Relaxed structures: Fm-3m KI(100) on Cmcm La3TaO7(100)

5 cells of KI(100) on 2 of La3TaO7(100), with [031] along [011]; the film is strained by −1.2% and −4.0% in the plane and +0.5% along its normal. The learned potential PET-MAD placed the film on the substrate, for up to three pairs of terminations. DFT then relaxed up to 6 Å on each side of the interface, with the rest of the substrate held and the rest of the film rigid, and the same atoms of each slab alone.

The interface (30 I, 30 K, 48 La, 112 O and 16 Ta atoms), relaxed in r2SCAN+rVV10:
236
Lattice="7.5291 7.7489 0 -7.5291 7.7489 0 0 0 56" pbc="T T F"
La -1.26 1.939 7.133
La 1.255 5.812 7.13
La -1.26 9.688 7.133
La 1.255 13.561 7.13
O -4.259 5.81 7.733
O 3.27 5.81 7.733
O -3.28 9.686 7.73
O 4.249 9.686 7.73
O 1.344 3.712 8.024
O -1.352 4.042 8.028
O -1.347 7.585 8.021
O 6.182 7.585 8.021
O -6.178 7.913 8.028
O 1.351 7.913 8.028
O 1.344 11.461 8.024
O -1.352 11.791 8.028
La 3.759 3.874 9.11
La -3.763 7.748 9.107
La 3.766 7.748 9.107
La 3.759 11.623 9.11
Ta 0.001 0 9.483
O -0.474 1.938 9.467
Ta -0.001 3.874 9.483
O 0.473 5.812 9.461
Ta 0.001 7.749 9.483
O -0.474 9.687 9.467
Ta -0.001 11.623 9.483
O 0.473 13.561 9.461
O -3.922 5.812 10.672
O 3.607 5.812 10.672
O -3.605 9.685 10.671
O 3.924 9.685 10.671
O 1.405 3.599 10.804
O -1.399 4.15 10.809
O -1.403 7.472 10.803
O 6.126 7.472 10.803
O -6.131 8.026 10.809
O 1.398 8.026 10.809
O 1.405 11.348 10.804
O -1.399 11.899 10.809
La -1.604 1.936 11.891
La 1.604 5.811 11.893
La -1.604 9.685 11.891
La 1.604 13.56 11.893
La -2.258 5.812 12.38
La 5.271 5.812 12.38
La -5.271 9.686 12.38
La 2.258 9.686 12.38
O 0.193 1.937 13.463
O -2.367 3.608 13.522
O 2.367 4.141 13.522
O -0.192 5.812 13.463
O -5.162 7.482 13.522
O 2.367 7.482 13.522
O -2.367 8.016 13.522
O 5.162 8.016 13.522
O 0.192 9.686 13.463
O -2.367 11.357 13.522
O 2.367 11.89 13.522
O -0.192 13.561 13.463
La 0 0 14.914
Ta -3.765 3.875 14.914
La 0 3.875 14.914
Ta 3.765 3.874 14.914
O -3.276 5.812 14.914
O 4.253 5.812 14.914
Ta -3.765 7.749 14.914
La 0 7.749 14.914
Ta 3.765 7.749 14.914
O -4.253 9.686 14.914
O 3.276 9.686 14.914
La 0 11.623 14.914
O -2.367 3.608 16.305
O 2.367 4.141 16.305
O -5.162 7.482 16.305
O 2.367 7.482 16.305
O -2.367 8.016 16.305
O 5.162 8.016 16.305
O -2.367 11.357 16.305
O 2.367 11.89 16.305
O 0.193 1.937 16.364
O -0.192 5.812 16.364
O 0.192 9.686 16.364
O -0.192 13.561 16.364
La -2.258 5.812 17.447
La 5.271 5.812 17.447
La -5.271 9.686 17.447
La 2.258 9.686 17.447
La -1.507 1.937 17.966
La 1.507 5.812 17.966
La -1.507 9.686 17.966
La 1.507 13.561 17.966
O -3.957 5.812 19.049
O 3.572 5.812 19.049
O -3.572 9.686 19.049
O 3.957 9.686 19.049
O 1.397 3.608 19.108
O -1.397 4.141 19.108
O -1.397 7.482 19.108
O 6.132 7.482 19.108
O -6.132 8.016 19.108
O 1.397 8.016 19.108
O 1.397 11.357 19.108
O -1.397 11.89 19.108
Ta 0 0 20.499
O -0.488 1.937 20.499
La -3.765 3.875 20.499
Ta 0 3.875 20.499
La 3.765 3.874 20.499
O 0.488 5.812 20.499
La -3.765 7.749 20.499
Ta 0 7.749 20.499
La 3.765 7.749 20.499
O -0.488 9.686 20.499
Ta 0 11.623 20.499
O 0.488 13.561 20.499
O 1.397 3.608 21.89
O -1.397 4.141 21.89
O -3.957 5.812 21.949
O 3.572 5.812 21.949
O -1.397 7.482 21.89
O 6.132 7.482 21.89
O -6.132 8.016 21.89
O 1.397 8.016 21.89
O -3.572 9.686 21.949
O 3.957 9.686 21.949
O 1.397 11.357 21.89
O -1.397 11.89 21.89
La -1.507 1.937 23.032
La 1.507 5.812 23.032
La -1.507 9.686 23.032
La 1.507 13.561 23.032
La -2.216 5.794 23.528
La 5.317 5.812 23.549
La -5.295 9.702 23.54
La 2.149 9.684 23.485
O 2.832 11.944 24.235
O 2.788 7.41 24.297
O 0.219 1.95 24.647
O -2.508 8.056 24.568
O -0.155 5.958 24.74
O -5.301 7.483 24.728
O -2.499 11.312 24.654
O -0.145 13.375 24.718
O -2.065 3.653 24.805
O 2.249 4.167 24.763
O 5.455 7.936 24.837
O 0.146 9.679 24.805
O 3.395 9.671 25.736
Ta -3.733 3.878 25.867
Ta 3.797 7.732 25.898
O -3.327 5.822 25.994
Ta -3.804 7.765 25.986
La 0.021 3.886 26.143
Ta 3.716 3.89 26.053
O 4.23 5.803 26.058
La -7.421 7.69 26.141
O -4.297 9.691 26.058
La -0.191 7.797 26.356
La -0.179 11.569 26.398
O 2.183 11.704 26.986
O 2.18 7.601 27.076
O -2.411 7.945 27.355
O 2.372 4.058 27.54
O -5.064 7.521 27.518
O -2.46 11.469 27.49
O 0.373 1.897 27.614
O -2.734 3.638 27.57
O 4.778 8.019 27.62
O -0.502 13.662 27.64
O -0.628 5.73 27.714
O 0.408 9.68 27.951
La 2.563 9.695 28.166
La -2.692 5.846 28.389
La 5.089 5.873 28.442
La -5.13 9.639 28.404
K 1.329 5.753 29.145
K -1.629 1.949 29.231
K 0.147 9.949 30.712
I -2.819 8.456 31.02
I 3.408 11.75 30.981
I 3.094 7.627 31.131
I 0.766 2.632 31.386
I -0.969 13.055 31.446
K -5.739 6.974 31.496
K 3.647 4.028 31.876
I 0.673 10.09 34.543
K 3.783 11.563 34.63
I -0.743 5.433 34.803
K 2.234 7.051 34.801
K -2.277 8.455 34.802
K 0.662 2.325 34.925
I -5.305 6.952 34.868
I 5.263 8.487 34.898
K -0.795 13.168 34.948
I 3.716 3.839 35.074
I 0.724 2.315 38.38
K 3.736 3.865 38.38
K -0.782 5.414 38.38
K -5.299 6.964 38.38
I 2.23 6.964 38.38
I -2.288 8.514 38.38
K 5.241 8.514 38.38
K 0.724 10.064 38.38
I 3.736 11.613 38.38
I -0.782 13.163 38.38
K 0.724 2.315 41.905
I 3.736 3.865 41.905
I -0.782 5.414 41.905
I -5.299 6.964 41.905
K 2.23 6.964 41.905
K -2.288 8.514 41.905
I 5.241 8.514 41.905
I 0.724 10.064 41.905
K 3.736 11.613 41.905
K -0.782 13.163 41.905
I 0.733 2.325 45.403
K 3.744 3.872 45.43
K -0.773 5.422 45.43
K -5.291 6.972 45.43
I 2.239 6.975 45.403
I -2.279 8.524 45.403
K 5.25 8.521 45.43
K 0.732 10.071 45.43
I 3.745 11.624 45.403
I -0.773 13.174 45.403
K 0.73 2.322 48.894
K 2.236 6.971 48.894
K -2.282 8.521 48.894
K 3.741 11.621 48.894
K -0.776 13.17 48.894
I 3.74 3.875 48.953
I -0.777 5.425 48.953
I -5.295 6.975 48.953
I 5.246 8.524 48.953
I 0.729 10.074 48.953

The strained slab of Fm-3m KI(100) alone (30 I and 30 K atoms), relaxed in r2SCAN+rVV10:
60
Lattice="7.5291 7.7489 0 -7.5291 7.7489 0 0 0 30.72" pbc="T T F"
I 0.78 2.321 6.55
I -3.737 3.871 6.55
K -0.724 5.417 6.615
K -5.242 6.967 6.615
I 2.286 6.971 6.55
I -2.232 8.521 6.55
K 5.299 8.517 6.615
K 0.782 10.066 6.615
K -3.736 11.616 6.615
I -0.726 13.17 6.55
K 0.779 2.313 10.073
K -3.738 3.863 10.073
I -0.728 5.416 10.102
I -5.245 6.965 10.102
K 2.285 6.963 10.073
K -2.232 8.512 10.073
I 5.295 8.515 10.102
I 0.778 10.065 10.102
I -3.74 11.615 10.102
K -0.726 13.162 10.073
I 0.775 2.308 13.597
I -3.742 3.858 13.597
K -0.731 5.408 13.597
K -5.248 6.958 13.597
I 2.281 6.958 13.597
I -2.236 8.508 13.597
K 5.293 8.508 13.597
K 0.775 10.057 13.597
K -3.742 11.607 13.597
I -0.731 13.157 13.597
K 0.775 2.308 17.122
K -3.742 3.858 17.122
I -0.731 5.408 17.122
I -5.248 6.958 17.122
K 2.281 6.958 17.122
K -2.236 8.508 17.122
I 5.293 8.508 17.122
I 0.775 10.057 17.122
I -3.742 11.607 17.122
K -0.731 13.157 17.122
I 0.784 2.319 20.619
I -3.733 3.869 20.619
K -0.722 5.415 20.647
K -5.239 6.965 20.647
I 2.29 6.968 20.619
I -2.227 8.518 20.619
K 5.301 8.515 20.647
K 0.784 10.065 20.647
K -3.734 11.615 20.647
I -0.722 13.168 20.619
K 0.781 2.316 24.111
K -3.736 3.865 24.111
K 2.287 6.965 24.111
K -2.231 8.515 24.111
K -0.725 13.164 24.111
I -0.726 5.419 24.17
I -5.243 6.969 24.17
I 5.297 8.518 24.17
I 0.78 10.068 24.17
I -3.738 11.618 24.17
